Relaxed structures from a DFT study of a Si dangling bond (backed by one Ge, one O and one Si) near the interface of HfO2/SiO2 on Si0.5Ge0.5(001) strained to Si

They can include metastable forms and reference structures, such as a clean host or a free molecule. Learned potentials proposed many of the starting structures, and made any amorphous part.

A reaction's end (Ge40H5Hf33O130Si82, charge +1), relaxed in r2SCAN:
290
Lattice="10.8885 0 0 0 10.8885 0 1.0953 -0.3708 38.3968" pbc="T T T"
O 8.309 8.114 0.06
Si 9.457 9.258 0.149
Si 4.016 3.877 0.162
Si 1.968 7.049 0.234
Si 4.038 9.423 0.233
Si 1.605 1.728 0.272
Si 7.205 6.955 0.35
Si 7.54 1.845 0.522
Si 9.164 3.635 0.45
Si 0.209 8.104 1.437
Si 2.833 0.077 1.494
Si 5.622 2.738 1.518
Ge 5.599 8.21 1.538
Si 8.48 0.02 1.613
Si 3.014 5.489 1.586
Ge 0.096 2.781 1.694
Si 8.31 5.409 1.685
Si 4.253 1.36 2.91
Si 9.765 6.787 2.939
Ge 1.544 9.505 2.891
Ge 1.558 4.192 2.996
Ge 4.318 6.826 3.038
Ge 7.001 9.58 2.964
Ge 9.769 1.313 3.131
Ge 6.941 4.058 3.053
Si 2.923 2.734 4.31
Si 8.388 8.157 4.305
Si 5.581 0.016 4.358
Si 8.36 2.719 4.432
Si 0.17 5.487 4.417
Si 2.923 8.209 4.364
Ge 5.636 5.457 4.491
Ge 0.266 10.818 4.467
Ge 6.978 1.346 5.773
Ge 1.621 1.4 5.811
Ge 4.193 4.074 5.809
Si 9.723 4.091 5.797
Ge 1.571 6.839 5.77
Ge 7.067 6.855 5.824
Si 4.269 9.54 5.784
Ge 9.675 9.489 5.803
Si 2.955 0.011 7.203
Si 8.355 0.013 7.182
Ge 5.619 2.727 7.198
Si 11.061 2.724 7.189
Si 8.397 5.441 7.205
Si 2.903 5.492 7.2
Si 5.617 8.183 7.19
Ge 11.075 8.153 7.226
Ge 4.27 1.372 8.643
Si 9.7 1.358 8.572
Ge 1.557 4.104 8.576
Ge 7.001 4.107 8.61
Si 4.276 6.808 8.587
Ge 7.022 9.53 8.587
Ge 1.569 9.555 8.611
Ge 9.7 6.796 8.657
Ge 5.681 0.016 10.041
Si 11.006 -0.018 9.971
Si 8.348 2.693 9.976
Si 2.948 2.804 9.999
Si 5.599 5.45 9.999
Si 2.95 8.169 9.979
Si 8.36 8.193 10.039
Ge 11.085 5.43 10.064
Ge 1.549 1.369 11.242
Ge 9.627 4.062 11.415
Ge 6.975 6.804 11.396
Ge 1.596 6.851 11.428
Ge 4.303 9.511 11.415
Si 9.688 9.539 11.448
Ge 7.041 1.386 11.501
Si 4.302 4.114 11.452
Si 2.928 0.084 12.648
Ge 11.049 2.636 12.712
Si 2.978 5.509 12.823
Si 8.306 5.463 12.822
Si 11.06 8.186 12.805
Si 8.341 -0.053 12.918
Si 5.627 2.743 12.879
Ge 5.671 8.168 12.914
Ge 1.554 4.073 14.018
Ge 1.62 9.606 14.04
Si 4.247 1.311 14.157
Si 9.698 6.819 14.166
Ge 9.747 1.284 14.261
Ge 6.968 4.118 14.316
Ge 4.208 6.875 14.38
Ge 7.033 9.521 14.48
Si 2.642 2.509 15.372
Si 10.902 5.221 15.353
Si 0.547 0.188 15.519
Si 8.705 2.976 15.498
Si 3.267 8.787 15.533
Si 5.056 10.437 15.52
Si 5.843 5.767 15.655
Si 8.262 7.83 15.769
O 1.57 1.397 15.918
O 9.819 4.106 15.951
O 7.057 6.776 16.073
H 0.767 5.87 16.447
O 3.1 3.303 16.715
O 8.169 2.211 16.834
H 5.297 0.032 16.91
O 11.211 10.268 16.928
O 2.498 8.677 17.006
O 5.128 5.418 17.071
O 8.951 8.061 17.249
Si 1.298 9.364 17.88
O 6.497 3.564 18.246
Si 7.877 2.722 18.341
Si 2.616 3.364 18.262
O 10.054 5.897 18.319
O 1.092 3.965 18.371
Si 5.325 4.651 18.47
Si 9.812 7.487 18.513
O 11.247 8.232 18.551
O 9.256 3.457 18.822
O 2.699 1.878 18.87
O 3.838 4.195 18.962
Si 10.534 4.479 18.964
O 1.981 10.245 19.051
O 7.47 1.499 19.289
O 5.944 5.585 19.639
Si 2.093 0.762 19.851
O 9.025 7.736 19.943
O 0.595 1.295 20.216
O 6.693 10.073 20.306
O 10.765 4.724 20.536
Si 7.559 0.547 20.577
O 9.156 0.261 20.759
Si 6.408 5.188 21.141
O 2.963 0.598 21.199
Si 10.416 1.039 21.376
O 7.858 4.536 21.399
Si 9.224 7.992 21.538
Hf 6.027 8.802 21.634
O 5.315 4.148 21.776
O 6.405 6.66 21.848
O 10.396 8.953 21.898
O 7.106 1.214 21.971
O 3.288 5.76 21.994
Hf 9.748 4.471 22.142
O 10.053 2.42 22.226
O 4.177 8.236 22.225
O 9.35 6.582 22.398
O 7.885 8.571 22.371
O 2.871 3.15 22.501
Si 3.918 4.365 22.525
O 1.578 7.696 22.477
O 11.071 0.284 22.657
Si 3.042 7.185 22.7
O 5.425 10.278 22.9
Hf 3.169 1.04 23.11
Hf 0.718 9.236 23.44
O 11.316 4.819 23.469
O 2.609 9.961 23.613
Hf 7.608 6.637 23.655
Hf 6.604 0.855 23.855
O 4.926 1.961 23.907
O 1.613 1.818 24.063
O 3.867 4.599 24.185
O 6.496 5.01 24.155
Hf 10.458 1.547 24.272
O 8.431 1.99 24.335
O 8.885 4.87 24.276
O 3.37 7.206 24.377
O 5.908 7.616 24.374
Hf 4.466 9.194 24.445
Hf 1.869 3.833 24.496
O 11.486 7.834 24.983
Hf 10.455 6.037 25.053
O 8.754 7.458 25.111
O 10.657 10.61 25.055
O 6.245 10.152 25.216
Hf 7.532 3.612 25.341
Hf 5.064 5.928 25.313
O 3.74 0.342 25.386
O 11.019 3.078 25.583
O 1.401 5.484 25.793
O 6.603 1.676 25.872
Hf 4.565 2.207 26.038
O 2.737 3.016 26.228
O 5.614 4.017 26.27
Hf 2.179 7.322 26.329
O 3.739 8.777 26.352
O 6.722 6.278 26.658
O 3.782 6.028 26.84
O 8.629 9.774 26.846
O 9.809 5.997 26.931
Hf 6.847 -0.237 27.074
Hf 8.321 7.591 27.101
Hf 10.548 10.426 27.102
O 1.478 0.782 27.181
O 8.017 3.757 27.242
O 1.304 9.125 27.192
Hf 3.047 10.481 27.22
O 9.949 1.457 27.366
Hf 0.961 2.722 27.472
O 4.71 0.906 27.682
O 6.517 8.825 27.881
Hf 6.529 4.92 28.218
O 9.997 7.947 28.341
O 1.956 6.902 28.396
O 7.287 1.136 28.519
O 10.412 3.916 28.534
O 2.261 3.794 28.65
Hf 8.898 2.499 28.702
O 4.924 3.677 28.799
Hf 3.397 5.477 28.816
O 8.047 6.17 28.879
Hf 9.979 5.862 29.062
O 5.241 6.397 29.178
O 2.798 9.717 29.186
O 10.645 10.337 29.196
Hf 0.857 8.515 29.293
Hf 5.616 1.88 29.522
O 0.945 1.876 29.685
O 7.317 3.467 29.741
Hf 5.784 8.334 29.704
O 5.425 10.486 29.986
O 3.752 1.511 30.238
O 11.079 6.949 30.446
Hf 2.384 2.977 30.526
O 9.285 1.872 30.612
O 2.923 5.12 30.713
O 7.401 8.211 30.689
Hf 3.62 10.36 30.839
Hf 10.928 0.493 30.892
O 9.55 4.654 31.075
O 4.428 8.473 31.221
O 0.956 9.368 31.207
O 5.886 2.48 31.581
Hf 7.947 3.241 31.713
O 1.969 0.862 31.935
O 1.084 3.694 31.988
Si 10.602 4.507 32.28
Si 7.728 8.404 32.255
O 3.538 3.392 32.412
O 7.089 4.919 32.409
O 9.189 7.856 32.533
Hf 11.183 7.875 32.45
O 9.914 0.081 32.596
O 2.41 7.219 32.586
O 7.474 9.956 32.637
Si 4.858 2.594 32.845
Hf 2.534 5.192 32.783
O 11.247 5.823 32.943
O 7.842 1.718 33.017
O 3.233 9.841 33.031
O 6.523 7.59 33.08
Si 8.442 0.241 33.212
O 4.282 1.121 33.242
Si 2.768 0.477 33.317
O 4.743 5.942 33.289
Hf 4.073 7.958 33.276
O 9.8 3.587 33.399
Si 6.393 5.939 33.415
O 5.486 3.293 34.19
O 11.198 8.736 34.258
O 1.943 0.784 34.639
O 2.405 5.235 34.751
O 7.21 5.833 34.83
O 8.315 0.059 34.862
Si 10.038 3.471 35.044
O 3.427 7.636 35.144
O 11.542 2.891 35.408
O 8.836 2.543 35.619
O 9.685 4.941 35.59
O 9.258 7.486 35.574
O 3.515 2.543 35.667
Si 5.129 2.826 35.717
Si 10.75 8.172 35.687
Si 7.836 1.298 35.758
Si 1.985 1.953 35.765
Si 8.508 6.064 35.786
Si 2.442 6.486 35.769
O 6.258 1.606 35.926
O 11.843 7.061 36.118
O 10.714 9.285 36.934
O 5.455 3.829 36.958
H 8.917 -0.09 37.163
O 1.888 1.248 37.222
O 2.873 5.884 37.223
O 8.315 0.67 37.301
O 7.905 5.957 37.291
H 5.75 9.606 37.39
H 10.694 3.618 37.486
O 4.019 7.935 38.199
O 3.948 2.371 38.392

A reaction's end (Ge40H5Hf33O130Si82, charge +1), relaxed in r2SCAN:
290
Lattice="10.8885 0 0 0 10.8885 0 1.0953 -0.3708 38.3968" pbc="T T T"
O 8.316 8.128 0.038
Si 9.471 9.271 0.133
Si 4.033 3.845 0.202
Si 1.976 7.061 0.233
Si 1.597 1.734 0.284
Si 7.213 6.978 0.345
Si 4.022 9.451 0.259
Si 9.116 3.628 0.446
Si 7.489 1.817 0.473
Si 0.207 8.107 1.436
Si 2.812 0.091 1.529
Ge 5.608 8.235 1.535
Si 8.486 0.036 1.576
Si 5.647 2.751 1.58
Si 3.013 5.49 1.581
Ge 0.083 2.816 1.677
Si 8.301 5.421 1.687
Si 4.245 1.379 2.934
Si 9.763 6.795 2.94
Ge 1.529 9.505 2.906
Ge 1.552 4.203 2.999
Ge 4.321 6.84 3.029
Ge 7.018 9.607 2.955
Ge 9.761 1.323 3.107
Ge 6.937 4.1 3.086
Si 2.913 2.748 4.324
Si 8.386 8.172 4.303
Si 5.586 0.025 4.359
Si 8.365 2.734 4.426
Si 0.166 5.5 4.421
Si 2.923 8.218 4.365
Ge 5.632 5.491 4.511
Ge 0.253 10.841 4.465
Ge 1.612 1.411 5.818
Ge 6.981 1.362 5.77
Ge 4.189 4.094 5.813
Si 9.723 4.1 5.801
Ge 1.571 6.849 5.773
Ge 7.069 6.881 5.835
Ge 9.67 9.505 5.802
Si 4.272 9.55 5.784
Si 2.954 0.021 7.202
Si 8.352 0.027 7.184
Ge 5.619 2.742 7.195
Si 11.058 2.736 7.198
Si 2.899 5.504 7.208
Si 8.396 5.454 7.206
Si 5.617 8.202 7.201
Ge 11.074 8.169 7.224
Ge 4.27 1.385 8.64
Si 9.697 1.368 8.576
Ge 1.555 4.116 8.583
Ge 7 4.119 8.611
Si 4.275 6.821 8.591
Ge 7.021 9.547 8.595
Ge 1.569 9.566 8.613
Ge 9.699 6.809 8.657
Ge 5.679 0.031 10.045
Si 11.005 -0.008 9.973
Si 8.345 2.705 9.979
Si 2.948 2.814 10
Si 5.599 5.461 10.001
Si 2.948 8.181 9.982
Si 8.36 8.205 10.04
Ge 11.083 5.443 10.067
Ge 1.55 1.379 11.243
Ge 9.626 4.074 11.416
Ge 6.975 6.816 11.397
Ge 1.594 6.862 11.431
Ge 4.302 9.523 11.416
Ge 7.039 1.398 11.505
Si 4.302 4.124 11.453
Si 9.688 9.55 11.45
Si 2.927 0.094 12.65
Ge 11.049 2.647 12.712
Si 2.977 5.519 12.825
Si 8.306 5.474 12.823
Si 11.059 8.196 12.808
Si 8.34 -0.043 12.92
Si 5.626 2.754 12.882
Ge 5.671 8.179 12.915
Ge 1.554 4.082 14.02
Ge 1.62 9.616 14.042
Si 4.247 1.319 14.159
Si 9.697 6.827 14.168
Ge 9.748 1.294 14.261
Ge 6.97 4.128 14.317
Ge 4.209 6.883 14.38
Ge 7.033 9.531 14.482
Si 2.642 2.516 15.373
Si 10.903 5.229 15.355
Si 0.548 0.197 15.521
Si 8.707 2.986 15.497
Si 3.268 8.794 15.532
Si 5.055 10.446 15.522
Si 5.844 5.776 15.656
Si 8.261 7.838 15.77
O 1.569 1.407 15.923
O 9.82 4.115 15.956
O 7.055 6.786 16.078
H 0.766 5.879 16.45
O 3.104 3.308 16.717
O 8.169 2.219 16.832
H 5.293 0.04 16.913
O 11.211 10.275 16.93
O 2.497 8.679 17.005
O 5.132 5.419 17.073
O 8.951 8.066 17.252
Si 1.298 9.367 17.878
Si 7.878 2.724 18.341
Si 2.618 3.367 18.261
O 6.496 3.561 18.255
O 10.056 5.899 18.322
O 1.093 3.966 18.371
Si 5.325 4.652 18.47
Si 9.813 7.49 18.513
O 11.247 8.237 18.553
O 9.256 3.459 18.825
O 2.703 1.882 18.872
O 3.838 4.2 18.965
Si 10.535 4.48 18.962
O 1.985 10.245 19.05
O 7.479 1.496 19.287
O 5.946 5.586 19.64
Si 2.097 0.762 19.848
O 9.026 7.736 19.945
O 0.6 1.295 20.217
O 6.7 10.069 20.304
O 10.769 4.722 20.536
Si 7.565 0.544 20.574
O 9.161 0.256 20.761
Si 6.411 5.184 21.139
O 2.968 0.596 21.196
Si 10.421 1.035 21.375
O 7.861 4.533 21.4
Si 9.226 7.987 21.539
Hf 6.032 8.796 21.628
O 5.318 4.143 21.774
O 6.407 6.654 21.85
O 10.397 8.949 21.903
O 7.11 1.21 21.968
O 3.291 5.754 21.993
Hf 9.752 4.466 22.138
O 10.057 2.415 22.228
O 4.183 8.23 22.231
O 9.354 6.578 22.399
O 7.886 8.566 22.372
O 2.874 3.144 22.5
Si 3.921 4.359 22.523
O 1.583 7.691 22.475
O 11.078 0.279 22.655
Si 3.046 7.178 22.7
O 5.43 10.272 22.896
Hf 3.173 1.033 23.106
Hf 0.723 9.23 23.439
O 11.32 4.813 23.469
O 2.614 9.956 23.612
Hf 7.612 6.629 23.653
Hf 6.607 0.849 23.851
O 4.929 1.954 23.905
O 1.618 1.811 24.064
O 3.872 4.592 24.183
O 6.5 5.001 24.154
Hf 10.462 1.54 24.269
O 8.435 1.981 24.334
O 8.889 4.862 24.276
O 3.373 7.196 24.377
O 5.912 7.606 24.377
Hf 4.472 9.185 24.44
Hf 1.873 3.825 24.493
O 11.492 7.826 24.982
Hf 10.46 6.029 25.05
O 8.759 7.449 25.11
O 10.661 10.602 25.053
O 6.252 10.143 25.21
Hf 7.537 3.604 25.338
Hf 5.069 5.919 25.312
O 3.748 0.334 25.387
O 11.024 3.07 25.582
O 1.405 5.476 25.793
O 6.607 1.666 25.872
Hf 4.569 2.199 26.037
O 2.742 3.009 26.227
O 5.619 4.008 26.269
Hf 2.184 7.313 26.327
O 3.744 8.767 26.349
O 6.728 6.268 26.658
O 3.787 6.016 26.839
O 8.635 9.762 26.845
O 9.812 5.986 26.929
Hf 6.855 -0.248 27.066
Hf 8.326 7.579 27.099
Hf 10.555 10.416 27.098
O 1.483 0.772 27.178
O 8.022 3.747 27.241
O 1.308 9.114 27.189
Hf 3.052 10.471 27.215
O 9.954 1.446 27.362
Hf 0.967 2.713 27.467
O 4.711 0.9 27.685
O 6.519 8.816 27.875
Hf 6.534 4.91 28.216
O 10.003 7.935 28.341
O 1.965 6.893 28.396
O 7.292 1.122 28.517
O 10.418 3.903 28.531
Hf 8.902 2.488 28.695
O 2.265 3.784 28.651
O 4.929 3.663 28.796
Hf 3.403 5.467 28.814
O 8.052 6.158 28.88
Hf 9.985 5.85 29.06
O 5.248 6.385 29.177
O 2.799 9.707 29.181
O 10.648 10.326 29.195
Hf 0.861 8.503 29.291
Hf 5.621 1.867 29.517
O 0.958 1.86 29.685
O 7.318 3.45 29.739
Hf 5.793 8.326 29.699
O 5.426 10.473 29.984
O 3.762 1.498 30.25
O 11.091 6.933 30.442
Hf 2.393 2.962 30.524
O 9.298 1.864 30.605
O 2.943 5.096 30.715
O 7.415 8.223 30.679
Hf 3.62 10.344 30.834
Hf 10.931 0.482 30.89
O 9.559 4.649 31.064
O 4.43 8.459 31.212
O 0.963 9.357 31.206
O 5.888 2.468 31.586
Hf 7.958 3.228 31.707
O 1.976 0.849 31.939
O 1.088 3.679 31.984
Si 7.742 8.402 32.246
Si 10.607 4.498 32.27
O 3.547 3.375 32.431
O 7.101 4.9 32.418
O 9.2 7.845 32.524
Hf 11.194 7.864 32.451
O 9.922 0.079 32.602
O 2.419 7.201 32.578
O 7.485 9.946 32.652
Si 4.864 2.568 32.845
Hf 2.535 5.177 32.776
O 11.258 5.806 32.945
O 7.842 1.701 32.992
O 3.243 9.827 33.032
O 6.531 7.583 33.058
Si 8.45 0.237 33.219
Si 2.767 0.458 33.321
O 4.282 1.109 33.276
O 4.76 5.928 33.281
Hf 4.084 7.939 33.264
O 9.786 3.58 33.379
Si 6.408 5.939 33.407
O 5.508 3.244 34.216
O 11.226 8.718 34.25
O 1.939 0.766 34.643
O 2.466 5.193 34.746
O 7.207 5.849 34.83
O 8.323 0.048 34.871
Si 9.991 3.469 35.028
O 3.442 7.618 35.13
O 11.476 2.853 35.402
O 8.75 2.567 35.572
O 9.665 4.938 35.574
O 9.28 7.486 35.567
O 3.432 2.593 35.656
Si 5.013 2.893 35.713
Si 10.788 8.144 35.684
Si 1.917 1.934 35.768
Si 8.509 6.08 35.786
Si 2.469 6.457 35.755
Si 7.955 1.22 35.877
O 6.13 1.461 35.904
O 11.848 6.979 36.053
H 5.823 0.822 36.576
O 10.842 9.226 36.931
O 5.489 3.781 36.964
O 1.883 1.238 37.225
O 2.906 5.888 37.218
O 7.904 5.971 37.288
O 8.109 0.798 37.395
H 5.708 9.681 37.407
H 10.653 3.654 37.492
O 4.02 7.958 38.196
O 3.995 2.308 38.34

A reaction's end (Ge40H5Hf33O130Si82, charge +1), relaxed in r2SCAN:
290
Lattice="10.8885 0 0 0 10.8885 0 1.0953 -0.3708 38.3968" pbc="T T T"
O 2.841 2.732 0.016
O 8.279 8.134 0.072
Si 9.448 9.267 0.129
Si 1.542 1.787 0.245
Si 4.034 3.845 0.151
Si 1.932 7.002 0.245
Si 7.223 6.938 0.326
Si 7.477 1.798 0.413
Si 9.102 3.617 0.426
Si 3.886 9.314 0.69
Si 0.178 8.086 1.432
Si 5.646 2.742 1.538
Si 8.478 0.041 1.562
Si 2.755 0.193 1.562
Si 3.016 5.458 1.577
Ge 5.66 8.156 1.632
Ge 10.935 2.812 1.689
Si 8.303 5.399 1.686
Si 4.274 1.396 2.947
Ge 1.531 9.459 2.904
Ge 1.548 4.181 2.999
Si 9.754 6.775 2.952
Ge 7.043 9.621 2.981
Ge 9.756 1.299 3.111
Ge 6.935 4.065 3.071
Ge 4.285 6.767 3.088
Si 2.916 2.743 4.334
Si 8.393 8.159 4.317
Si 5.587 0.018 4.375
Si 8.366 2.714 4.43
Si 0.167 5.479 4.424
Si 2.925 8.199 4.395
Ge 5.654 5.442 4.533
Ge 0.264 10.838 4.474
Ge 1.624 1.401 5.83
Ge 6.985 1.353 5.784
Ge 4.189 4.072 5.838
Si 9.722 4.083 5.805
Ge 1.561 6.828 5.79
Ge 7.07 6.867 5.844
Si 4.276 9.542 5.799
Ge 9.686 9.484 5.811
Si 2.957 0.009 7.217
Si 8.363 0.017 7.19
Ge 5.621 2.723 7.217
Si 11.059 2.724 7.205
Si 8.399 5.439 7.213
Si 2.904 5.493 7.222
Si 5.62 8.187 7.211
Ge 11.076 8.152 7.245
Si 9.703 1.357 8.587
Ge 1.559 4.101 8.592
Ge 7.004 4.108 8.622
Si 4.279 6.809 8.604
Ge 7.031 9.532 8.599
Ge 1.572 9.554 8.626
Ge 4.272 1.367 8.659
Ge 9.699 6.79 8.671
Si 11.01 -0.019 9.985
Si 8.35 2.694 9.988
Si 2.951 2.802 10.013
Si 5.603 5.449 10.013
Si 2.953 8.169 9.994
Ge 5.689 0.016 10.054
Ge 11.087 5.428 10.078
Si 8.363 8.19 10.051
Ge 1.553 1.367 11.255
Ge 9.63 4.06 11.428
Ge 1.598 6.85 11.44
Ge 6.978 6.803 11.409
Ge 4.308 9.509 11.426
Ge 7.044 1.387 11.515
Si 4.306 4.112 11.464
Si 9.691 9.537 11.46
Si 2.934 0.084 12.658
Ge 11.052 2.635 12.724
Si 2.981 5.508 12.834
Si 8.309 5.462 12.835
Si 11.064 8.185 12.816
Si 8.344 -0.055 12.928
Si 5.631 2.744 12.893
Ge 5.676 8.168 12.926
Ge 1.558 4.073 14.027
Ge 1.625 9.606 14.047
Si 4.252 1.31 14.169
Si 9.702 6.817 14.176
Ge 9.75 1.281 14.27
Ge 6.972 4.118 14.329
Ge 4.211 6.875 14.388
Ge 7.037 9.521 14.491
Si 2.645 2.509 15.383
Si 10.908 5.22 15.364
Si 0.551 0.185 15.527
Si 8.709 2.973 15.508
Si 3.27 8.786 15.543
Si 5.06 10.437 15.531
Si 5.844 5.768 15.666
Si 8.266 7.829 15.778
O 1.572 1.396 15.921
O 9.824 4.103 15.953
O 7.058 6.776 16.076
H 0.775 5.869 16.455
O 3.102 3.304 16.721
O 8.176 2.203 16.839
H 5.302 0.032 16.921
O 11.214 10.263 16.931
O 2.5 8.674 17.01
O 5.121 5.424 17.077
O 8.957 8.062 17.252
Si 1.301 9.361 17.89
O 6.502 3.57 18.225
Si 7.876 2.723 18.346
Si 2.617 3.362 18.271
O 10.056 5.894 18.314
O 1.093 3.965 18.372
Si 5.327 4.651 18.474
Si 9.814 7.483 18.52
O 11.251 8.226 18.553
O 9.257 3.456 18.819
O 2.701 1.874 18.869
O 3.842 4.192 18.965
Si 10.535 4.478 18.97
O 1.986 10.244 19.052
O 7.456 1.506 19.293
O 5.952 5.583 19.637
Si 2.097 0.761 19.859
O 9.023 7.734 19.941
O 0.599 1.294 20.216
O 6.695 10.071 20.302
O 10.767 4.728 20.538
Si 7.559 0.546 20.577
O 9.159 0.268 20.743
Si 6.415 5.19 21.143
O 2.97 0.596 21.201
Si 10.415 1.041 21.374
O 7.863 4.533 21.392
Si 9.226 7.994 21.538
Hf 6.028 8.805 21.638
O 5.318 4.151 21.772
O 6.414 6.664 21.842
O 10.403 8.953 21.884
O 7.112 1.209 21.972
O 3.289 5.758 21.986
Hf 9.749 4.471 22.148
O 10.054 2.423 22.221
O 4.177 8.235 22.205
O 9.351 6.584 22.393
O 7.891 8.577 22.371
O 2.877 3.147 22.496
Si 3.92 4.366 22.522
O 1.579 7.695 22.468
O 11.063 0.282 22.654
Si 3.044 7.186 22.69
O 5.421 10.283 22.897
Hf 3.176 1.039 23.117
Hf 0.719 9.234 23.434
O 11.321 4.821 23.464
O 2.609 9.958 23.606
Hf 7.614 6.645 23.656
Hf 6.606 0.855 23.858
O 4.932 1.966 23.905
O 1.613 1.816 24.056
O 6.5 5.016 24.144
O 3.869 4.603 24.178
Hf 10.459 1.543 24.275
O 8.434 1.989 24.328
O 8.889 4.87 24.268
O 3.375 7.209 24.366
O 5.91 7.623 24.362
Hf 4.465 9.196 24.442
Hf 1.871 3.832 24.493
O 11.49 7.831 24.974
O 10.658 10.604 25.049
Hf 10.459 6.035 25.054
O 8.761 7.459 25.109
O 6.245 10.153 25.213
Hf 7.532 3.613 25.332
Hf 5.068 5.931 25.305
O 3.74 0.344 25.373
O 11.022 3.08 25.576
O 1.407 5.484 25.788
O 6.607 1.677 25.869
Hf 4.569 2.21 26.038
O 2.741 3.015 26.221
O 5.616 4.019 26.256
Hf 2.182 7.323 26.324
O 3.74 8.778 26.345
O 6.726 6.279 26.647
O 3.788 6.031 26.83
O 8.629 9.77 26.843
O 9.815 5.997 26.929
Hf 6.848 -0.242 27.074
Hf 8.325 7.589 27.102
Hf 10.548 10.426 27.099
O 1.479 0.78 27.169
O 8.02 3.762 27.228
O 1.304 9.124 27.183
Hf 3.047 10.481 27.213
O 9.946 1.458 27.348
Hf 0.963 2.721 27.471
O 4.71 0.901 27.672
O 6.517 8.821 27.875
Hf 6.532 4.922 28.212
O 9.999 7.944 28.343
O 1.962 6.903 28.386
O 7.288 1.135 28.512
O 10.412 3.916 28.524
O 2.262 3.797 28.641
Hf 8.898 2.499 28.688
O 4.925 3.675 28.779
Hf 3.403 5.477 28.806
O 8.05 6.17 28.872
Hf 9.983 5.859 29.067
O 5.247 6.397 29.172
O 2.803 9.71 29.175
O 10.644 10.337 29.188
Hf 0.86 8.515 29.287
Hf 5.617 1.881 29.516
O 0.945 1.872 29.663
O 7.318 3.467 29.724
Hf 5.794 8.336 29.704
O 5.426 10.486 29.974
O 3.749 1.508 30.221
O 11.098 6.945 30.439
Hf 2.378 2.973 30.516
O 9.296 1.88 30.591
O 2.928 5.125 30.7
O 7.426 8.229 30.666
Hf 3.62 10.363 30.827
Hf 10.918 0.496 30.89
O 9.556 4.669 31.061
O 4.446 8.483 31.229
O 0.957 9.373 31.197
O 5.877 2.49 31.562
Hf 7.953 3.235 31.702
O 1.955 0.883 31.917
O 1.082 3.701 31.97
Si 7.75 8.405 32.236
Si 10.602 4.513 32.271
O 3.53 3.392 32.388
O 7.092 4.909 32.402
Hf 11.204 7.878 32.445
O 9.21 7.854 32.518
O 9.907 0.085 32.594
O 2.424 7.229 32.591
O 7.481 9.946 32.64
Si 4.851 2.598 32.827
Hf 2.542 5.202 32.762
O 11.259 5.823 32.942
O 7.836 1.706 32.959
O 6.546 7.575 33.041
O 3.196 9.844 32.999
Si 8.436 0.243 33.232
O 4.27 1.122 33.218
Si 2.753 0.483 33.294
O 4.746 5.96 33.27
Hf 4.096 7.981 33.281
O 9.787 3.588 33.374
Si 6.396 5.938 33.395
O 5.455 3.316 34.169
O 11.225 8.707 34.262
H 5.683 9.616 34.536
O 1.935 0.782 34.623
O 2.452 5.19 34.739
O 7.195 5.846 34.824
O 8.282 0.059 34.863
Si 9.996 3.437 35.025
H 5.186 9.375 35.047
O 3.424 7.621 35.148
O 11.519 2.89 35.39
O 8.806 2.512 35.582
O 9.655 4.913 35.58
O 9.272 7.466 35.584
Si 1.965 1.963 35.733
O 3.499 2.539 35.667
Si 5.127 2.793 35.686
Si 2.454 6.448 35.741
Si 10.778 8.125 35.683
O 6.208 1.561 35.837
Si 8.503 6.053 35.767
Si 7.825 1.242 35.859
O 11.838 6.966 36.08
O 10.829 9.205 36.941
O 5.461 3.783 36.953
O 1.858 1.264 37.204
O 2.91 5.887 37.213
O 7.892 5.956 37.282
O 8.147 0.771 37.369
H 10.703 3.667 37.504
O 4.001 7.946 38.296
